Relaxed structures from a DFT study of the hcp Ru(0001) / 3 atomic planes of Ta-terminated rock-salt TaN(111) / hcp Ru(0001) junction

They can include metastable forms and reference structures, such as a clean host or a free molecule. Learned potentials proposed many of the starting structures, and made any amorphous part.

The stack (N3Ru40Ta6), relaxed in r2SCAN under constraints:
49
Lattice="5.4007 0 0 -2.7003 4.6771 0 0 0 38" pbc="T T F"
Ru 0 1.559 6.5
Ru 2.7 1.559 6.5
Ru -1.35 3.898 6.5
Ru 1.35 3.898 6.5
Ru 0 0 8.633
Ru 2.7 0 8.633
Ru -1.35 2.339 8.633
Ru 1.35 2.339 8.633
Ru -0.005 1.553 10.754
Ru 2.696 1.571 10.754
Ru -1.339 3.899 10.754
Ru 1.351 3.9 10.768
Ru 2.716 0.036 12.873
Ru -1.35 2.341 12.884
Ru 1.314 2.337 12.872
Ru -2.679 4.648 12.872
Ru -0.084 1.465 15.041
Ru 2.659 1.685 15.042
Ru -1.221 3.873 15.042
Ru 1.352 3.901 15.05
Ta 3.164 0.726 17.248
Ta 0.496 2.378 17.25
Ta 3.099 3.919 17.249
N -1.348 2.341 18.39
N 1.353 0.782 18.522
N 1.354 3.9 18.654
Ta -0.457 0.839 19.796
Ta 2.308 2.323 19.795
Ta -0.489 3.864 19.794
Ru 2.79 0.1 22.003
Ru -1.345 2.341 21.994
Ru 1.227 2.369 22.002
Ru 2.748 4.557 22.002
Ru -0.009 1.529 24.171
Ru 2.685 1.594 24.172
Ru -1.308 3.904 24.173
Ru 1.356 3.901 24.16
Ru 2.711 0.011 26.291
Ru -1.345 2.341 26.277
Ru 1.346 2.342 26.291
Ru -2.69 4.67 26.291
Ru 0.006 1.564 28.413
Ru 2.707 1.564 28.413
Ru -1.344 3.903 28.413
Ru 1.357 3.903 28.413
Ru 0.006 0.005 30.545
Ru 2.707 0.005 30.545
Ru -1.344 2.344 30.545
Ru 1.357 2.344 30.545

The stack (N3Ru40Ta6), relaxed in r2SCAN under constraints:
49
Lattice="5.4007 0 0 -2.7003 4.6771 0 0 0 38" pbc="T T F"
Ru 0 1.559 6.5
Ru 2.7 1.559 6.5
Ru -1.35 3.898 6.5
Ru 1.35 3.898 6.5
Ru 0 0 8.633
Ru 2.7 0 8.633
Ru -1.35 2.339 8.633
Ru 1.35 2.339 8.633
Ru 0.001 1.562 10.778
Ru 2.692 1.563 10.758
Ru -1.343 3.893 10.753
Ru 1.355 3.91 10.76
Ru 2.703 0.006 12.896
Ru 4.031 2.316 12.88
Ru 1.339 2.377 12.871
Ru -2.665 4.668 12.88
Ru 2.581 1.543 15.036
Ru 0.001 1.565 15.047
Ru -1.247 3.812 15.012
Ru 1.399 4.046 15.053
Ta 3.678 1.432 17.278
Ta 0.913 2.95 17.26
Ta -1.822 4.634 17.281
N -0.88 3.032 18.443
N 1.838 1.444 18.582
N 1.813 4.555 18.616
Ta 0.004 1.504 19.838
Ta 2.776 3.001 19.789
Ta -0.014 4.531 19.797
Ru 0.525 0.527 22.015
Ru 3.268 0.751 22.021
Ru -0.874 2.997 22.006
Ru 1.71 3.017 22.02
Ru 0.466 2.185 24.183
Ru 3.159 2.248 24.181
Ru -0.833 4.559 24.189
Ru 1.83 4.554 24.171
Ru 0.484 0.648 26.302
Ru 3.186 0.667 26.305
Ru -0.87 2.996 26.29
Ru 1.821 2.996 26.305
Ru 0.48 2.22 28.426
Ru 3.181 2.22 28.426
Ru -0.87 4.558 28.426
Ru 1.831 4.558 28.426
Ru 0.48 0.661 30.559
Ru 3.181 0.661 30.559
Ru -0.87 2.999 30.559
Ru 1.831 2.999 30.559

The stack (N3Ru40Ta6), relaxed in r2SCAN under constraints:
49
Lattice="5.4007 0 0 -2.7003 4.6771 0 0 0 38" pbc="T T F"
Ru 0 1.559 6.5
Ru 2.7 1.559 6.5
Ru -1.35 3.898 6.5
Ru 1.35 3.898 6.5
Ru 0 0 8.633
Ru 2.7 0 8.633
Ru -1.35 2.339 8.633
Ru 1.35 2.339 8.633
Ru -0.005 1.571 10.753
Ru 2.697 1.552 10.753
Ru -1.349 3.9 10.77
Ru 1.361 3.9 10.753
Ru 0.015 0.037 12.876
Ru 1.351 2.341 12.884
Ru 4.014 2.336 12.874
Ru 0.024 4.649 12.875
Ru 2.607 1.457 15.045
Ru -0.044 1.693 15.043
Ru 1.489 3.871 15.045
Ru -1.349 3.899 15.05
Ta 0.468 0.733 17.248
Ta 3.188 2.377 17.249
Ta 0.405 3.911 17.249
N 4.054 0.782 18.531
N 1.353 2.341 18.532
N -1.348 3.901 18.532
Ta 2.239 0.735 19.815
Ta -0.481 2.378 19.815
Ta 2.303 3.913 19.815
Ru 0.097 1.459 22.02
Ru 2.747 1.695 22.02
Ru -1.347 3.9 22.014
Ru 1.215 3.874 22.019
Ru 2.689 0.038 24.189
Ru -1.311 2.338 24.19
Ru 1.353 2.343 24.18
Ru 2.68 4.651 24.189
Ru 0.007 1.554 26.311
Ru 2.708 1.571 26.311
Ru -1.348 3.903 26.295
Ru 1.343 3.902 26.311
Ru 0.002 0.002 28.431
Ru 2.702 0.002 28.431
Ru -1.348 2.341 28.431
Ru 1.352 2.341 28.431
Ru 0.002 1.561 30.564
Ru 2.702 1.561 30.564
Ru -1.348 3.9 30.564
Ru 1.352 3.9 30.564

One of the parted halves (N3Ru20Ta6), relaxed in r2SCAN with the first 8 atoms held:
29
Lattice="5.4007 0 0 -2.7003 4.6771 0 0 0 38" pbc="T T F"
Ru 0 1.559 6.5
Ru 2.7 1.559 6.5
Ru -1.35 3.898 6.5
Ru 1.35 3.898 6.5
Ru 0 0 8.633
Ru 2.7 0 8.633
Ru -1.35 2.339 8.633
Ru 1.35 2.339 8.633
Ru -0.006 1.552 10.755
Ru 2.696 1.573 10.754
Ru -1.338 3.899 10.754
Ru 1.351 3.9 10.769
Ru 2.716 0.039 12.881
Ru -1.35 2.342 12.891
Ru 1.312 2.337 12.88
Ru -2.675 4.648 12.881
Ru -0.091 1.459 15.036
Ru 2.658 1.695 15.034
Ru -1.213 3.872 15.034
Ru 1.352 3.902 15.035
Ta 3.172 0.73 17.259
Ta 0.489 2.384 17.26
Ta 3.099 3.912 17.259
N 1.356 0.783 18.484
N -1.347 2.345 18.451
N 1.355 3.905 18.598
Ta -0.439 0.805 19.717
Ta 2.268 2.335 19.717
Ta -0.46 3.902 19.719

One of the parted halves (Ru20), relaxed in r2SCAN with the first 8 atoms held:
20
Lattice="5.4007 0 0 -2.7003 4.6771 0 0 0 38" pbc="T T F"
Ru 0.006 1.564 28.413
Ru 2.707 1.564 28.413
Ru -1.344 3.903 28.413
Ru 1.357 3.903 28.413
Ru 0.006 0.005 30.545
Ru 2.707 0.005 30.545
Ru -1.344 2.344 30.545
Ru 1.357 2.344 30.545
Ru 0.009 0.005 22.076
Ru 2.709 0.006 22.077
Ru -1.343 2.343 22.077
Ru 1.36 2.343 22.077
Ru 0.008 1.565 24.13
Ru 2.709 1.566 24.129
Ru -1.342 3.904 24.13
Ru 1.359 3.904 24.13
Ru 0.008 0.001 26.279
Ru 2.708 0.001 26.279
Ru -1.343 2.34 26.28
Ru 1.358 2.34 26.28
